Relaxed structures: Fm-3m NiSi2(111) on I41/amd Mo2N(101)

6 cells of NiSi2(111) on 4 of Mo2N(101), with [10-1] along [1-3-1]; the film is strained by +3.1% and −1.2% in the plane and −0.5% along its normal. The learned potential PET-MAD placed the film on the substrate, for up to three pairs of terminations. DFT then relaxed up to 6 Å on each side of the interface, with the rest of the substrate held and the rest of the film rigid, and the same atoms of each slab alone.

The strained slab of Fm-3m NiSi2(111) alone (24 Ni and 48 Si atoms), relaxed in r2SCAN+rVV10:
72
Lattice="6.3829 4.4924 0 -4.2552 8.9848 0 0 0 24" pbc="T T F"
Si 2.535 3.455 6.696
Si -1.011 4.953 6.696
Si 5.727 5.702 6.696
Si 2.181 7.199 6.696
Si -1.365 8.697 6.696
Si 1.826 10.943 6.696
Ni 0.318 3.201 7.403
Ni 3.509 5.447 7.403
Ni -0.037 6.945 7.403
Ni -3.583 8.442 7.403
Ni 3.155 9.191 7.403
Ni -0.391 10.688 7.403
Si 1.648 1.448 8.09
Si 4.839 3.694 8.09
Si 1.293 5.191 8.09
Si -2.253 6.689 8.09
Si 4.484 7.438 8.09
Si 0.938 8.935 8.09
Si 0.318 3.192 9.676
Si 3.509 5.438 9.676
Si -0.037 6.936 9.676
Si -3.583 8.433 9.676
Si 3.155 9.182 9.676
Si -0.391 10.679 9.676
Ni 1.644 1.442 10.452
Ni 4.835 3.688 10.452
Ni 1.289 5.185 10.452
Ni -2.257 6.683 10.452
Ni 4.481 7.432 10.452
Ni 0.935 8.929 10.452
Si 2.622 3.434 11.218
Si -0.924 4.931 11.218
Si 5.814 5.68 11.218
Si 2.268 7.177 11.218
Si -1.278 8.675 11.218
Si 1.913 10.921 11.218
Si 1.678 1.439 12.785
Si 4.87 3.685 12.785
Si 1.323 5.183 12.785
Si -2.223 6.68 12.785
Si 4.515 7.429 12.785
Si 0.969 8.926 12.785
Ni -0.538 1.182 13.523
Ni 2.653 3.428 13.523
Ni -0.893 4.926 13.523
Ni 2.298 7.172 13.523
Ni -1.248 8.669 13.523
Ni 1.944 10.915 13.523
Si 0.429 3.174 14.306
Si 3.621 5.421 14.306
Si 0.075 6.918 14.306
Si -3.471 8.416 14.306
Si 3.266 9.164 14.306
Si -0.28 10.662 14.306
Si -0.556 1.183 15.884
Si 2.635 3.429 15.884
Si -0.911 4.927 15.884
Si 2.281 7.173 15.884
Si -1.265 8.67 15.884
Si 1.926 10.917 15.884
Ni 0.418 3.172 16.589
Ni 3.609 5.419 16.589
Ni 0.063 6.916 16.589
Ni -3.483 8.413 16.589
Ni 3.254 9.162 16.589
Ni -0.292 10.66 16.589
Si 1.744 1.42 17.34
Si 4.935 3.667 17.34
Si 1.389 5.164 17.34
Si -2.157 6.661 17.34
Si 4.581 7.41 17.34
Si 1.035 8.908 17.34
